Relaxed crystal structures

SrMgO2 (Pnma), relaxed in HSE06:
{"group": "Pnma", "cell": {"a": 5.836, "b": 3.345, "c": 11.324}, "sites": [["Sr", "4c", 0.1752, 0.25, 0.1304], ["Mg", "4c", 0.3102, 0.25, 0.8675], ["O", "4c", 0.0673, 0.25, 0.743], ["O", "4c", 0.2529, 0.25, 0.4578]]}
